Relaxed structures: amorphous SiO2/HfO2 with an oxide layer of 75% Na and 25% Ba

Each slab has the added oxide between SiO2 below and HfO2 above. Learned potentials melted, quenched and relaxed it. DFT then relaxed only its middle, for up to 12 steps.

A slab (Ba2Hf24Na6O101Si24), relaxed in r2SCAN:
157
Lattice="10.5 0 0 0 10.5 0 0 0 29" pbc="T T F"
O 3.003 5.303 5.425
O 2.218 7.992 5.459
O 0.328 6.162 5.658
O 0.389 10.054 5.695
O 3.007 0.001 5.988
O 3.948 2.685 5.979
Si 1.937 6.441 5.963
O 8.006 0.011 6.116
O 5.602 4.932 6.205
O 9.13 8.247 6.184
Si 1.809 9.397 6.221
Si 4.059 4.326 6.271
O 8.254 5.712 6.423
Si 9.542 6.713 6.536
Si 9.46 9.825 6.479
Si 3.913 1.186 6.698
O 5.473 0.71 6.854
Si 6.841 5.403 7.203
Si 6.946 0.243 7.36
O 2.064 6.485 7.588
O 3.537 4.511 7.752
O 1.465 8.93 7.783
O 6.519 6.773 8.026
O 9.767 10.467 7.969
O 3.166 1.264 8.143
O 10.076 6.903 8.063
O 6.835 9.361 8.23
O 7.665 1.368 8.311
O 7.048 4.171 8.258
Si 1.074 7.456 8.424
Si 9.141 1.09 8.985
Si 6.793 7.977 9.085
O 10.055 2.446 9.221
Si 3.489 4.228 9.334
Si 2.923 0.745 9.675
O 2.096 3.44 9.656
O 3.513 9.728 9.67
O 4.896 3.556 9.77
Si 6.504 4.001 9.838
O 8.217 8.034 9.893
O 1.291 7.202 10.004
O 1.367 0.946 10.052
O 3.44 5.671 10.086
O 5.581 8.106 10.149
Si 0.856 2.506 10.268
O 8.955 0.199 10.354
Ba 9.298 5.134 10.466
O 6.72 5.483 10.455
O 7.486 3.03 10.604
Si 4.387 8.957 10.787
Si 8.709 9.217 10.948
O 3.565 1.418 11.044
Si 2.501 6.629 10.954
O 3.413 7.862 11.492
O 0.319 3.129 11.608
O 10.014 8.657 11.72
O 4.905 9.982 11.929
O 7.489 9.295 12.008
O 1.94 5.84 12.239
Si 3.956 0.717 12.463
Na 7.436 2.038 12.53
Ba 6.052 6.302 12.677
O 9.394 6.345 12.899
Si 9.92 7.831 13.161
O 4.683 1.861 13.357
O 3.918 4.479 13.351
O 2.891 10.443 13.429
Na 10.427 4.305 13.484
Si 7.47 9.45 13.644
Si 2.689 5.555 13.709
O 6.487 3.802 13.809
Si 4.963 3.371 13.99
O 0.831 8.028 13.952
O 7.445 0.449 14.138
O 3.338 6.984 14.149
O 8.896 8.729 14.091
O 6.272 8.491 14.175
Hf 2.553 8.808 14.545
O 1.671 4.928 14.743
O 5.813 5.999 15.243
Na 5.753 0.906 15.574
O 4.798 3.254 15.617
Na 9.158 10.483 15.576
O 4.192 8.84 15.955
O 8.362 3.529 16.089
Hf 6.005 7.804 16.068
Na 2.496 3.48 16.198
Na 0.605 6.364 16.177
Hf 6.494 4.401 16.255
O 1.702 9.375 16.338
O 7.481 9.063 16.523
O 10.321 1.678 16.85
Si 9.496 3.069 17.151
O 0.123 4.25 17.357
O 6.896 6.292 17.386
O 6.674 1.109 17.628
O 3.013 6.855 17.698
O 3.052 0.497 17.819
Hf 3.35 8.856 17.771
Hf 0.908 0.199 17.853
O 6.076 3.799 18.113
O 9.619 9.794 18.086
O 10.052 6.762 18.219
O 5.47 8.545 18.311
Hf 7.48 9.907 18.3
O 3.033 3.653 18.451
O 8.812 3.186 18.669
O 1.489 8.96 18.942
Hf 9.935 4.979 19.133
Hf 3.1 5.508 19.078
Hf 6.8 2.29 19.202
Hf 6.617 6.909 19.216
Hf 3.172 1.874 19.293
Hf 10.103 8.273 19.384
O 8.035 8.361 19.518
O 1.327 1.113 19.638
O 8.044 0.746 19.801
O 4.957 1.244 19.786
O 1.259 5.617 19.828
O 8.217 5.724 19.829
O 4.873 5.993 19.789
O 3.054 2.13 21.427
O 6.551 2.131 21.423
O 10.052 2.132 21.424
O 3.054 7.377 21.41
O 6.558 7.381 21.409
O 10.061 7.378 21.408
O 3.058 4.848 21.61
O 6.556 4.851 21.602
O 10.056 4.85 21.608
O 3.056 10.103 21.614
O 6.554 10.104 21.618
O 10.057 10.104 21.612
Hf 1.306 0.719 21.906
Hf 4.805 0.72 21.91
Hf 8.306 0.72 21.907
Hf 1.307 5.965 21.89
Hf 4.806 5.967 21.889
Hf 8.306 5.968 21.888
Hf 3.056 3.383 23.008
Hf 6.555 3.386 23.003
Hf 10.054 3.384 23.006
Hf 3.055 8.626 22.998
Hf 6.556 8.629 23
Hf 10.058 8.627 22.995
O 1.302 2.085 23.381
O 4.807 2.088 23.384
O 8.304 2.09 23.379
O 1.306 4.528 23.424
O 4.807 4.532 23.424
O 8.303 4.534 23.422
O 1.306 7.329 23.366
O 4.809 7.335 23.361
O 8.309 7.335 23.361
O 1.306 9.772 23.427
O 4.803 9.775 23.433
O 8.309 9.776 23.428

A slab (Ba2Hf24Na6O101Si24), relaxed in r2SCAN:
157
Lattice="10.5 0 0 0 10.5 0 0 0 28" pbc="T T F"
O 7.656 1.917 5.127
O 2.867 2.865 5.092
O 5.545 3.432 5.058
O 0.218 3.483 5.053
O 0.972 0.906 5.19
O 0.403 8.743 5.247
O 8.999 10.304 5.247
O 10.279 6.094 5.364
O 8.203 4.44 5.463
Si 1.363 2.436 5.58
Si 7.058 3.302 5.675
Si 9.795 4.607 5.814
O 2.228 7.192 5.777
Si 0.024 10.211 5.768
Si 4.264 2.882 5.938
Si 7.805 0.562 5.992
Si 0.621 7.326 5.987
O 6.435 10.212 5.988
O 4.045 9.175 6.237
O 4.459 1.349 6.467
Si 3.308 7.849 6.785
Si 5.028 10.358 6.77
O 4.31 6.599 7.075
O 1.403 2.57 7.202
O 6.815 3.069 7.246
O 4.238 3.925 7.195
O 10.083 4.404 7.426
O 0.079 10.281 7.406
O 8.265 0.832 7.537
O 2.075 5.135 7.607
O 0.199 7.421 7.572
Si 3.682 5.298 7.829
Si 1.043 3.939 8.002
O 2.537 8.238 8.174
O 5.268 10.115 8.349
Si 9.358 0.05 8.458
Si 7.019 3.59 8.773
Si 1.139 7.772 8.854
O 7.189 5.21 8.956
O 8.671 9.223 8.97
O 8.424 3.004 9.288
O 4.039 5.373 9.381
O 5.181 7.75 9.352
O 0.631 3.412 9.517
O 9.966 1.006 9.617
O 5.8 3.19 9.751
O 1.331 6.474 9.831
O 0.712 8.98 9.838
Si 5.244 9.328 9.8
Si 9.785 2.574 9.994
Na 2.63 0.643 10.205
Si 4.62 6.575 10.288
Si 7.402 5.835 10.446
O 8.214 7.194 10.373
Si 8.2 8.788 10.446
O 6.729 9.466 10.631
O 4.109 9.622 10.817
O 5.945 6.12 11.121
Si 5.3 2.902 11.303
O 4.417 1.627 11.405
Si 1.865 6.504 11.382
O 3.466 6.912 11.376
O 8.194 4.886 11.464
Si 0.445 9.131 11.482
O 9.515 2.672 11.607
O 9.28 9.214 11.58
O 4.443 4.144 12.017
O 1.847 4.993 12.015
O 1.143 10.422 12.045
O 6.788 2.748 12.092
O 1 7.683 12.091
Si 8.233 3.499 12.301
Na 6.052 0.377 12.415
Na 3.275 10.445 12.829
Si 3.072 4.301 12.917
Na 0.66 1.828 13.191
Na 5.169 6.52 13.183
O 2.717 2.94 13.738
O 8.614 3.689 13.832
O 3.344 5.368 14.095
O 5.004 0.998 14.369
O 5.008 8.336 14.623
O 6.889 6.01 15.052
O 2.78 9.997 15.133
Hf 4.31 2.699 15.303
O 1.134 7.129 15.315
O 6.038 3.483 15.431
Hf 7.856 4.189 15.636
Hf 1.95 5.4 15.721
Hf 4.727 10.044 15.684
Hf 5.593 7.024 16.045
O 0.212 4.559 16.275
Hf 2.191 8.494 16.268
O 3.535 6.666 16.472
O 3.284 4.002 16.608
O 8.534 2.538 16.652
O 4.429 1.472 16.903
O 6.242 8.793 16.875
O 8.339 5.328 17.347
O 3.821 9.139 17.36
O 0.962 9.189 17.572
O 5.638 5.595 17.659
Ba 8.837 8.896 17.87
O 1.723 5.783 18.042
Hf 10.28 5.168 18.171
Hf 3.717 5.313 18.248
O 6.86 0.668 18.398
Hf 8.392 2.025 18.519
Ba 1.627 0.964 18.626
Hf 5.334 1.917 18.722
Hf 5.272 8.831 18.766
O 6.854 3.365 18.923
Hf 7.194 5.574 19.004
O 9.563 0.485 19.144
O 6.838 7.486 19.053
O 4.082 3.564 19.224
O 9.653 3.593 19.207
O 9.474 6.751 19.176
O 4.343 0.186 19.327
O 4.085 7.202 19.251
Na 1.627 7.791 19.318
O 0.382 1.894 20.883
O 5.631 1.893 20.881
O 0.384 5.395 20.884
O 5.634 5.396 20.883
O 0.383 8.894 20.883
O 5.633 8.894 20.884
O 3.104 1.892 21.078
O 8.355 1.892 21.077
O 3.104 5.39 21.078
O 8.355 5.391 21.079
O 3.105 8.889 21.079
O 8.354 8.891 21.078
Hf 4.218 0.141 21.366
Hf 9.468 0.141 21.365
Hf 4.218 3.641 21.366
Hf 9.47 3.64 21.367
Hf 4.219 7.141 21.368
Hf 9.469 7.142 21.367
Hf 1.632 1.89 22.467
Hf 6.882 1.89 22.467
Hf 1.633 5.389 22.469
Hf 6.883 5.389 22.468
Hf 1.633 8.888 22.468
Hf 6.883 8.889 22.467
O 0.337 0.143 22.84
O 5.586 0.145 22.839
O 0.336 3.643 22.841
O 5.587 3.643 22.838
O 0.336 7.145 22.843
O 5.586 7.144 22.842
O 2.778 0.139 22.889
O 8.028 0.139 22.889
O 2.779 3.64 22.892
O 8.029 3.639 22.891
O 2.777 7.137 22.891
O 8.027 7.139 22.89

A slab (Ba2Hf24Na6O101Si24), relaxed in r2SCAN:
157
Lattice="10.5 0 0 0 10.5 0 0 0 28" pbc="T T F"
O 1.528 5.65 5.005
O 10.086 7.745 5.104
O 4.692 8.739 5.146
O 2.357 2.89 5.206
O 7.409 8.107 5.192
O 2.846 0.21 5.253
O 0.362 1.265 5.28
O 3.949 4.829 5.63
O 2.122 8.178 5.625
Si 0.961 7.053 5.686
O 8.904 10.155 5.674
Si 1.901 1.433 5.768
Si 2.369 4.428 5.76
Si 8.849 8.543 5.825
O 8.444 2.309 5.905
O 6.804 4.389 5.918
Si 3.306 9.261 5.852
Si 5.981 8.136 5.956
Si 9.491 1.085 6.125
Si 5.364 5.053 6.399
O 5.612 6.641 6.439
Si 8.04 3.655 6.729
O 9.398 4.539 6.981
O 1.598 4.3 7.215
O 0.579 6.617 7.203
O 6.166 9.104 7.264
O 1.927 1.31 7.401
O 8.875 8.168 7.399
O 3.611 9.394 7.452
O 9.86 1.13 7.713
Si 0.256 5.11 7.719
O 5.057 4.369 7.83
O 7.438 3.297 8.206
Si 4.966 9.235 8.343
Si 0.757 1.27 8.517
Si 6.075 3.89 9.001
Si 9.114 8.004 8.985
O 5.112 0.053 9.298
O 0.184 5.101 9.293
O 0.624 2.612 9.405
O 5.003 7.984 9.434
O 0.104 8.455 9.401
O 8.013 9.043 9.631
O 0.99 0.195 9.673
O 5.088 2.807 9.73
O 8.915 6.613 9.777
O 2.603 8.038 10.028
O 6.681 4.801 10.099
Na 8.422 3.118 10.34
Na 6.659 6.819 10.446
Si 1.126 8.109 10.608
Si 10.111 5.692 10.764
Si 4.016 8.019 10.784
Si 5.131 0.164 10.934
Si 1.124 2.986 10.907
O 2.699 3.288 10.962
Si 4.283 2.937 11.122
Si 0.377 0.172 11.178
O 0.808 6.695 11.243
Si 7.97 9.572 11.16
O 6.682 0.003 11.408
O 9.266 0.051 11.379
O 0.108 4.112 11.442
O 4.207 9.474 11.474
O 4.444 1.419 11.678
O 0.826 1.605 11.838
O 1.009 9.302 11.764
O 4.298 7.042 11.999
O 9.168 5.874 12.129
O 7.895 8.231 12.075
O 4.871 3.974 12.201
O 7.466 3.056 12.309
Si 6.404 4.102 12.801
O 6.805 5.765 12.851
Si 8.124 6.812 12.893
Na 9.466 3.46 13.313
Hf 4.419 7.821 14.02
O 5.508 9.305 14.199
O 6.16 3.908 14.432
O 8.241 7.129 14.448
Ba 1.401 0.793 14.75
Ba 6.783 0.908 14.854
Na 3.953 4.345 14.901
O 9.647 1.906 15.017
O 8.872 4.523 15.114
O 2.772 8.218 15.068
Hf 7.159 5.517 15.21
O 5.331 6.559 15.207
O 2.386 2.859 15.497
Hf 9.466 3.16 16.466
O 4.94 1.684 16.819
Na 5.978 8.527 16.756
Na 9.349 8.754 16.834
O 0.908 9.78 16.893
O 7.57 10.046 16.853
O 0.593 4.566 17.031
Hf 2.521 8.612 17.034
O 7.218 4.887 17.088
O 4.12 9.646 17.067
O 7.833 2.268 17.339
O 4.156 4.336 17.267
Hf 2.223 3.259 17.379
O 0.385 2.057 17.542
Hf 5.963 3.143 17.674
O 2.466 6.87 18.03
O 9.328 6.942 18.185
O 5.833 6.924 18.37
Hf 4.358 0.513 18.531
O 2.636 1.656 18.538
Hf 0.831 0.424 18.621
Hf 7.57 0.456 18.555
Hf 0.428 5.717 18.624
Hf 4.172 5.795 18.66
Hf 7.605 5.99 18.733
O 9.441 10.169 19.044
O 5.936 1.82 19.117
O 2.303 4.564 19.131
O 9.334 4.56 19.133
O 2.41 9.652 19.083
O 5.971 9.783 19.129
O 5.895 4.536 19.213
O 0.65 0.464 20.766
O 4.151 0.463 20.768
O 7.653 0.466 20.767
O 0.653 5.713 20.765
O 4.152 5.713 20.763
O 7.651 5.715 20.765
O 0.656 3.187 20.962
O 4.154 3.186 20.963
O 7.653 3.188 20.961
O 0.658 8.438 20.963
O 4.154 8.437 20.963
O 7.654 8.438 20.962
Hf 2.404 4.301 21.25
Hf 5.904 4.302 21.249
Hf 9.405 4.302 21.248
Hf 2.406 9.552 21.253
Hf 5.904 9.552 21.252
Hf 9.406 9.552 21.25
Hf 0.655 6.965 22.35
Hf 7.653 6.966 22.35
Hf 0.654 1.715 22.351
Hf 4.154 1.716 22.352
Hf 7.654 1.716 22.351
Hf 4.154 6.964 22.35
O 2.402 0.424 22.722
O 5.904 0.423 22.722
O 9.404 0.419 22.723
O 2.406 5.673 22.719
O 5.902 5.672 22.72
O 9.403 5.67 22.72
O 2.404 2.864 22.78
O 5.905 2.864 22.777
O 9.404 2.861 22.773
O 2.405 8.114 22.782
O 5.904 8.113 22.778
O 9.405 8.11 22.773

A slab (Ba2Hf24Na6O101Si24), relaxed in r2SCAN:
157
Lattice="10.5 0 0 0 10.5 0 0 0 29" pbc="T T F"
O 2.196 9.582 5.442
O 3.457 1.497 5.581
O 4.907 9.695 5.6
O 2.229 6.995 5.727
O 3.56 4.339 5.824
O 10.252 8.343 5.957
Si 3.481 10.419 6.012
Si 1.383 8.343 6.16
O 7.583 8.795 6.212
Si 3.714 2.834 6.511
Si 2.72 5.62 6.49
O 10.402 2.577 6.722
Si 6.082 9.27 6.677
O 9.355 0.16 6.797
O 1.267 4.969 6.811
Si 9.071 9.065 6.868
O 5.261 2.635 7.031
O 6.335 0.138 7.492
Si 0.986 3.529 7.485
O 5.471 8.047 7.54
Si 9.438 1.567 7.578
O 2.467 2.821 7.608
O 7.912 2.169 7.73
O 3.667 6.087 7.737
O 3.37 10.364 7.652
Si 6.341 1.71 7.847
O 1.453 8.596 7.766
Si 4.519 7.212 8.549
O 9.073 8.654 8.456
Si 2.511 9.425 8.67
O 0.241 3.894 8.859
O 10.253 1.353 8.972
O 9.43 6.233 9.197
O 3.45 8.221 9.26
O 5.984 1.86 9.402
Si 9.003 7.679 9.688
O 5.166 6.505 9.826
O 1.748 10.243 9.792
Si 9.895 4.81 9.937
O 7.458 7.57 10.048
Si 0.676 0.887 10.217
O 8.476 4.196 10.499
O 1.526 2.133 10.767
Si 5.587 1.966 10.948
Si 6.247 7.034 10.9
O 9.873 8.281 10.888
O 4.116 2.601 11.02
O 0.288 4.894 11.289
O 10.192 0.398 11.4
O 7.874 9.965 11.475
O 5.538 0.493 11.618
O 6.627 2.954 11.73
Si 2.729 2.458 11.819
Si 7.514 4.351 11.849
O 6.589 5.727 11.78
O 5.788 8.3 11.818
Na 3.106 7.874 11.855
Si 9.422 9.513 11.871
Si 6.45 9.802 12.263
O 2.423 3.92 12.447
Na 8.891 2.083 12.49
O 1.662 9.324 12.687
Si 0.89 4.441 12.76
O 2.846 1.299 12.928
O 8.234 4.394 13.244
O 0.24 3.031 13.439
O 9.413 9.095 13.369
Si 2.16 10.469 13.632
O 0.845 5.595 13.813
O 3.921 7.167 13.824
O 6.564 9.857 13.841
Na 0.521 7.772 14.149
Ba 6.704 6.963 14.41
O 0.914 0.672 14.528
O 3.351 9.839 14.594
Si 0.544 2.24 14.87
Na 2.733 5.451 15.043
Si 3.613 8.221 14.987
Na 9.582 5.218 15.107
Ba 8.716 10.167 15.432
Na 5.172 0.085 15.643
O 9.639 2.212 15.733
O 1.765 2.907 15.678
O 8.879 7.464 15.696
O 2.237 7.783 15.759
O 5.026 8.245 15.856
O 7.051 1.362 17.347
O 3.856 1.424 17.439
O 3.831 3.935 17.535
O 7.154 3.888 17.497
O 0.252 6.477 17.487
O 7.026 6.594 17.489
O 0.104 9.085 17.491
O 7.233 9.132 17.503
O 3.696 6.617 17.597
Hf 8.925 7.627 17.631
Hf 2.168 2.738 17.668
Hf 8.823 2.7 17.686
O 0.184 3.639 17.701
O 3.615 9.159 17.724
Hf 1.923 7.755 17.785
Hf 5.382 7.827 17.879
Hf 5.479 2.571 17.99
O 9.122 1.031 18.739
O 1.709 1.053 18.732
Hf 3.628 0.036 19.049
Hf 7.206 10.423 19.009
Hf 0.206 5.163 19.073
Hf 3.696 5.274 19.12
Hf 7.146 5.253 19.078
Hf 0.159 10.232 19.112
O 8.927 6.255 19.207
O 1.919 6.327 19.343
O 5.468 1.114 19.369
O 5.426 6.37 19.418
O 8.84 3.74 19.503
O 2.037 3.788 19.487
O 1.879 9.076 19.544
O 5.491 9.119 19.497
O 8.898 9.08 19.541
O 5.467 3.827 19.568
O 0.181 4.972 21.208
O 3.68 4.971 21.209
O 7.182 4.972 21.209
O 0.181 10.22 21.19
O 3.677 10.219 21.19
O 7.179 10.22 21.192
O 0.182 2.449 21.399
O 3.685 2.446 21.398
O 7.184 2.448 21.4
O 0.181 7.693 21.391
O 3.682 7.694 21.393
O 7.181 7.693 21.392
Hf 1.934 3.563 21.695
Hf 5.433 3.562 21.695
Hf 8.932 3.564 21.695
Hf 1.932 8.811 21.675
Hf 5.432 8.811 21.674
Hf 8.932 8.809 21.675
Hf 0.183 0.974 22.778
Hf 3.683 0.972 22.778
Hf 7.184 0.974 22.779
Hf 0.181 6.23 22.788
Hf 3.681 6.231 22.789
Hf 7.181 6.23 22.789
O 1.933 10.185 23.143
O 5.43 10.185 23.142
O 8.935 10.183 23.143
O 1.933 2.124 23.214
O 5.435 2.123 23.217
O 8.933 2.123 23.216
O 1.93 4.938 23.163
O 5.431 4.939 23.163
O 8.93 4.938 23.164
O 1.931 7.38 23.208
O 5.431 7.381 23.21
O 8.931 7.379 23.21

A slab (Ba2Hf24Na6O101Si24), relaxed in r2SCAN:
157
Lattice="10.5 0 0 0 10.5 0 0 0 29" pbc="T T F"
O 2.8 1.732 5.362
O 3.78 4.45 5.456
O 2.109 9.531 5.595
O 5.702 6.305 5.711
O 2.849 6.98 5.787
Si 3.501 2.99 6.145
Si 4.111 5.93 6.106
O 8.087 7.658 6.181
Si 2.239 0.499 6.293
Si 1.842 8.138 6.436
O 0.204 7.961 6.493
O 4.866 2.257 6.635
O 8.111 5.045 6.583
Si 7.133 6.383 6.583
O 0.777 1.049 6.72
O 9.102 10.183 6.698
O 8.94 2.442 7.008
Si 9.228 8.556 6.95
Si 9.775 1.052 7.307
O 2.535 3.349 7.409
O 3.264 0.193 7.574
Si 8.142 3.76 7.608
O 4.159 5.885 7.73
O 6.579 3.515 7.886
O 2.259 8.384 8.005
Si 5.511 2.351 8.109
O 6.653 6.576 8.125
O 4.837 8.443 8.139
O 8.918 8.432 8.541
Si 3.508 9.333 8.468
Si 5.133 6.892 8.573
O 6.283 1.079 8.755
O 9.939 0.973 8.927
Si 2.794 3.078 8.979
O 8.663 4.085 9.119
O 4.367 2.756 9.178
O 1.821 1.923 9.534
Si 0.669 0.924 9.941
O 2.449 4.34 9.917
O 3.805 9.757 10.002
O 1.253 9.891 10.046
O 4.933 6.487 10.107
Si 8.461 8.681 10.076
O 7.795 10.14 10.25
Si 6.86 0.933 10.27
Si 8.078 3.788 10.614
O 7.723 2.207 10.739
O 7.431 7.649 10.751
O 6.643 4.534 10.87
O 9.739 8.619 11.081
O 5.593 0.776 11.265
Si 5.438 5.528 11.317
Si 0.388 9.66 11.419
Si 4.543 10.04 11.423
O 10.493 0.803 11.456
Si 2.583 4.341 11.525
O 9.307 4.093 11.625
O 4.047 4.922 11.925
O 5.396 8.797 11.942
O 1.318 5.175 12.132
O 2.507 2.862 12.197
Si 6.727 7.9 12.246
O 6.019 6.423 12.522
O 3.448 10.41 12.541
Si 10.362 4.64 12.768
O 1.066 9.308 12.812
O 7.613 8.288 13.471
Si 2.3 10.088 13.647
Si 1.956 2.66 13.733
O 0.402 3.293 13.656
O 9.685 5.661 13.732
Na 9.72 1.225 13.846
O 1.686 1.078 14.032
Na 3.036 5.772 14.419
O 5.99 3.585 14.688
O 2.884 3.4 14.798
Na 6.571 1.378 14.894
O 2.538 9.144 14.854
Ba 7.046 5.945 14.99
Ba 10.3 7.933 15.178
Na 10.294 4.486 15.636
O 8.566 0.682 15.676
Hf 4.668 3.545 16.022
O 1.506 6.091 15.983
O 4.691 5.792 16.173
Na 3.609 8.025 16.293
O 4.854 1.598 16.516
O 9.013 6.162 16.474
Hf 8.57 0.284 17.546
O 6.09 4.037 17.644
O 10.037 9.349 17.581
Na 1.494 0.299 17.807
O 3.311 4.219 17.795
Hf 1.67 5.6 17.816
O 6.769 9.526 17.755
O 3.651 9.747 17.84
O 10.481 4.318 17.876
Hf 5.281 0.455 18.11
O 6.906 6.582 18.104
Hf 5.024 5.816 18.22
O 3.117 6.945 18.315
O 7.118 1.532 18.398
O 9.817 1.598 18.355
Hf 8.916 5.831 18.352
O 0.272 6.832 18.634
O 1.75 1.976 19.276
O 4.848 1.971 19.424
Hf 0.023 3.035 19.41
Hf 6.615 3.162 19.359
Hf 6.884 8.306 19.43
Hf 10.215 8.605 19.444
Hf 3.241 3.179 19.533
Hf 3.478 8.599 19.457
O 8.491 4.18 19.697
O 5.116 7.324 19.659
O 8.62 7.271 19.763
O 1.632 4.527 19.936
O 5.038 4.546 19.933
O 1.58 9.404 19.866
O 5.165 9.806 19.946
O 8.544 9.788 19.882
O 3.324 3.312 21.574
O 6.824 3.311 21.576
O 10.324 3.313 21.577
O 3.325 8.561 21.574
O 6.824 8.562 21.575
O 10.323 8.563 21.574
O 3.324 0.588 21.77
O 6.825 0.589 21.772
O 10.324 0.589 21.771
O 3.324 5.839 21.772
O 6.826 5.838 21.771
O 10.325 5.841 21.768
Hf 1.574 4.727 22.059
Hf 5.074 4.726 22.059
Hf 8.575 4.726 22.059
Hf 1.573 9.976 22.056
Hf 5.074 9.976 22.059
Hf 8.573 9.977 22.059
Hf 3.324 2.062 23.157
Hf 6.824 2.063 23.16
Hf 10.325 2.062 23.16
Hf 3.325 7.312 23.159
Hf 6.826 7.311 23.159
Hf 10.325 7.311 23.157
O 1.577 3.357 23.531
O 5.07 3.357 23.532
O 8.571 3.358 23.534
O 1.573 8.607 23.53
O 5.074 8.606 23.532
O 8.573 8.607 23.532
O 1.573 0.916 23.582
O 5.074 0.916 23.583
O 8.575 0.918 23.584
O 1.573 6.166 23.584
O 5.075 6.166 23.584
O 8.577 6.166 23.584

A slab (Ba2Hf24Na6O101Si24), relaxed in r2SCAN:
157
Lattice="10.5 0 0 0 10.5 0 0 0 29" pbc="T T F"
O 2.996 5.014 5.304
O 5.246 6.572 5.645
O 5.366 3.873 5.705
Si 4.455 5.193 6.007
O 7.318 8.254 6.24
O 0.257 4.085 6.269
O 7.016 1.911 6.444
Si 1.819 4.564 6.372
O 10.146 8.079 6.594
Si 5.887 7.631 6.73
O 3.101 0.407 6.826
O 2.465 3.141 6.893
Si 5.922 2.995 6.965
O 1.563 6.036 7.035
O 4.772 8.794 6.983
Si 8.675 8.676 7.078
O 8.685 10.321 7.126
O 2.119 8.527 7.412
Si 8.118 1.306 7.478
Si 0.922 7.451 7.474
Si 3.167 1.871 7.574
O 9.255 2.443 7.589
Si 3.418 9.474 7.559
O 4.739 2.2 7.722
Si 10.026 3.853 7.722
O 4.248 5.209 7.665
O 6.521 4.073 8.056
O 9.201 5.213 8.123
O 6.17 6.789 8.103
O 8.483 7.932 8.503
Si 5.619 5.339 8.576
O 7.323 1.287 8.893
O 0.644 3.569 8.876
O 2.486 1.594 9.029
Si 9.276 6.598 9.022
O 0.328 7.123 8.968
O 3.622 9.763 9.161
Na 2.794 6.181 9.759
O 9.608 0.66 9.859
Si 1.665 2.764 9.867
O 5.367 5.264 10.121
Si 8.102 1.133 10.3
O 8.709 6.053 10.443
O 2.618 3.943 10.504
Si 2.931 9.464 10.642
O 1.331 9.896 10.583
Si 0.256 0.491 11.011
O 0.937 1.983 11.088
O 2.981 7.94 11.095
O 8.214 2.47 11.217
O 7.445 10.465 11.193
O 8.889 8.288 11.422
O 3.66 0.003 11.661
Si 5.732 5.353 11.704
Si 8.214 6.867 11.79
O 6.567 6.748 11.904
Si 3.141 3.993 12.113
Si 8.459 9.67 12.208
O 9.876 0.051 12.327
O 3.977 2.614 12.278
O 6.636 4.171 12.277
O 4.247 5.24 12.318
Si 7.723 3.03 12.669
Si 3.567 1.115 12.866
O 1.963 4.405 13.054
O 8.859 6.286 13.142
Ba 1.341 6.972 13.19
O 8.919 3.744 13.514
Na 5.5 8.862 13.467
O 7.781 9.223 13.526
O 7.154 1.84 13.576
O 2.233 1.207 13.686
O 4.845 0.652 13.81
Na 0.738 2.855 14.046
Si 8.814 5.166 14.394
Si 6.094 1.254 14.685
O 1.23 8.958 15.024
O 10.226 5.467 15.091
Na 3.657 4.102 15.347
O 7.521 5.153 15.33
O 2.326 6.315 15.536
O 6.69 0.033 15.554
O 4.089 8.839 15.622
Na 2.916 0.554 15.683
O 5.587 2.432 15.661
Ba 9.192 9.352 15.655
O 6.89 7.639 16.013
O 1.613 3.478 16.264
Hf 2.283 8.134 16.34
Hf 0.975 5.336 16.745
Hf 5.708 9.08 16.688
Hf 6.564 5.849 17.047
O 9.88 0.892 17.34
O 0.277 7.387 17.285
O 4.781 4.336 17.408
O 10 4.155 17.549
O 4.924 0.43 17.55
Hf 5.858 2.429 17.716
O 2.211 1.038 17.84
Hf 0.748 2.39 17.806
O 5.192 7.375 17.81
O 7.205 3.972 17.983
O 2.713 8.977 18.207
O 8.141 9.127 18.196
O 2.514 6.025 18.281
O 7.939 6.324 18.416
O 7.228 1.407 18.678
Hf 9.563 7.652 18.841
Hf 3.609 0.357 19.013
Hf 8.884 0.447 18.988
O 1.823 3.467 19.066
Hf 3.562 4.285 19.073
Hf 8.837 4.281 19.111
Hf 3.688 7.48 19.182
O 4.543 2.361 19.378
O 9.837 2.391 19.55
Na 6.737 7.952 19.491
O 10.069 5.845 19.687
O 4.775 9.245 19.713
O 10.195 9.364 19.685
O 4.757 5.82 19.764
O 3.516 0.606 21.296
O 8.767 0.606 21.285
O 3.517 4.084 21.294
O 8.768 4.083 21.286
O 3.53 7.594 21.291
O 8.781 7.594 21.281
O 0.797 0.596 21.491
O 6.045 0.596 21.491
O 0.797 4.09 21.492
O 6.046 4.09 21.49
O 0.808 7.593 21.482
O 6.056 7.594 21.479
Hf 4.929 2.343 21.782
Hf 10.181 2.342 21.775
Hf 4.941 5.842 21.773
Hf 10.194 5.841 21.768
Hf 4.941 9.344 21.774
Hf 10.193 9.343 21.767
Hf 2.271 0.594 22.882
Hf 7.524 0.595 22.874
Hf 2.272 4.089 22.881
Hf 7.524 4.089 22.874
Hf 2.279 7.591 22.875
Hf 7.53 7.592 22.866
O 3.575 5.842 23.245
O 8.825 5.841 23.237
O 3.575 9.345 23.247
O 8.826 9.346 23.235
O 1.123 2.342 23.305
O 3.567 2.345 23.263
O 6.376 2.344 23.303
O 8.818 2.344 23.254
O 1.134 5.846 23.299
O 6.385 5.847 23.295
O 1.133 9.339 23.298
O 6.387 9.341 23.297
